Relaxed crystal structures

Mn2NiGa (I4/mmm), relaxed in r2SCAN:
{"group": "I4/mmm", "cell": {"a": 3.768, "c": 7.328}, "sites": [["Mn", "4d", 0, 0.5, 0.25], ["Ni", "2b", 0, 0, 0.5], ["Ga", "2a", 0, 0, 0]]}

MnNi4Be2Ga (P4/mmm), relaxed in r2SCAN:
{"group": "P4/mmm", "cell": {"a": 2.583, "c": 12.335}, "sites": [["Mn", "1a", 0, 0, 0], ["Ni", "2h", 0.5, 0.5, 0.1447], ["Be", "2g", 0, 0, 0.2499], ["Ni", "2h", 0.5, 0.5, 0.3596], ["Ga", "1b", 0, 0, 0.5]]}

MnCo2Cu2Be2Ga (P4/mmm), relaxed in r2SCAN:
{"group": "P4/mmm", "cell": {"a": 2.744, "c": 11.516}, "sites": [["Mn", "1a", 0, 0, 0], ["Co", "2h", 0.5, 0.5, 0.1267], ["Be", "2g", 0, 0, 0.2245], ["Cu", "2h", 0.5, 0.5, 0.3484], ["Ga", "1b", 0, 0, 0.5]]}

LiMnNi4Ga2 (Pmmm), relaxed in r2SCAN:
{"group": "Pmmm", "cell": {"a": 2.756, "b": 3.17, "c": 10.773}, "sites": [["Li", "1a", 0, 0, 0], ["Mn", "1c", 0, 0, 0.5], ["Ni", "2t", 0.5, 0.5, 0.125], ["Ni", "2t", 0.5, 0.5, 0.3705], ["Ga", "2q", 0, 0, 0.2424]]}

Mn2NiGa (P4/nmm), relaxed in r2SCAN:
{"group": "P4/nmm", "origin": 2, "cell": {"a": 3.022, "c": 11.523}, "sites": [["Mn", "2c", 0.25, 0.25, 0.0616], ["Ni", "2c", 0.25, 0.25, 0.8161], ["Ga", "2c", 0.25, 0.25, 0.2943], ["Mn", "2c", 0.25, 0.25, 0.5702]]}

MnCo2Cu2Be2Ga (P4/mmm), relaxed in r2SCAN:
{"group": "P4/mmm", "cell": {"a": 2.689, "c": 11.837}, "sites": [["Mn", "1a", 0, 0, 0], ["Cu", "2h", 0.5, 0.5, 0.156], ["Be", "2g", 0, 0, 0.2727], ["Co", "2h", 0.5, 0.5, 0.3722], ["Ga", "1b", 0, 0, 0.5]]}

MnNi4Be2Ga (P4/mmm), relaxed in r2SCAN:
{"group": "P4/mmm", "cell": {"a": 2.594, "c": 24.463}, "sites": [["Ni", "1c", 0.5, 0.5, 0], ["Mn", "2g", 0, 0, 0.0718], ["Ni", "2h", 0.5, 0.5, 0.1439], ["Be", "2g", 0, 0, 0.1969], ["Ni", "2h", 0.5, 0.5, 0.2517], ["Ga", "2g", 0, 0, 0.3221], ["Ni", "2h", 0.5, 0.5, 0.3927], ["Be", "2g", 0, 0, 0.4466], ["Ni", "1d", 0.5, 0.5, 0.5]]}

MnNi4Be2Ga (P4/nmm), relaxed in r2SCAN:
{"group": "P4/nmm", "origin": 2, "cell": {"a": 3.707, "c": 12.024}, "sites": [["Ni", "2a", 0.75, 0.25, 0], ["Mn", "2c", 0.25, 0.25, 0.1419], ["Ga", "2c", 0.25, 0.25, 0.8576], ["Ni", "4f", 0.75, 0.25, 0.2854], ["Be", "2c", 0.25, 0.25, 0.3919], ["Be", "2c", 0.25, 0.25, 0.6072], ["Ni", "2b", 0.75, 0.25, 0.5]]}

MnNi4Be2Ga (P4/mmm), relaxed in r2SCAN:
{"group": "P4/mmm", "cell": {"a": 3.782, "c": 5.909}, "sites": [["Mn", "1a", 0, 0, 0], ["Ga", "1d", 0.5, 0.5, 0.5], ["Be", "1c", 0.5, 0.5, 0], ["Be", "1b", 0, 0, 0.5], ["Ni", "4i", 0, 0.5, 0.2542]]}
